Relaxed point defects in SmLaThAl6 (P6mm)

Each is one defect in a periodic cell, named by the atoms that it adds and removes. Nearby atoms may have rearranged, and its site needn't be the most stable one. Unless it was free, the lattice is the bulk crystal's, which may come from another functional.

One interstitial H atom (Al6HLaSmTh), relaxed in PBEsol with the lattice free:
10
Lattice="2.2606 3.9156 0.0002 2.2606 -3.9156 -0.0001 0.0001 0.0004 -11.4277" pbc="T T T"
Sm 2.26 -3.897 -11.409
Al 2.26 -1.287 -9.659
Al 2.26 1.323 -9.693
La 2.26 -3.897 -7.602
H 2.26 1.323 -7.6
Al 2.26 -1.287 -5.572
Al 2.26 1.323 -5.528
Th 2.259 -3.898 -3.7
Al 2.259 -1.287 -1.772
Al 2.259 1.323 -1.778
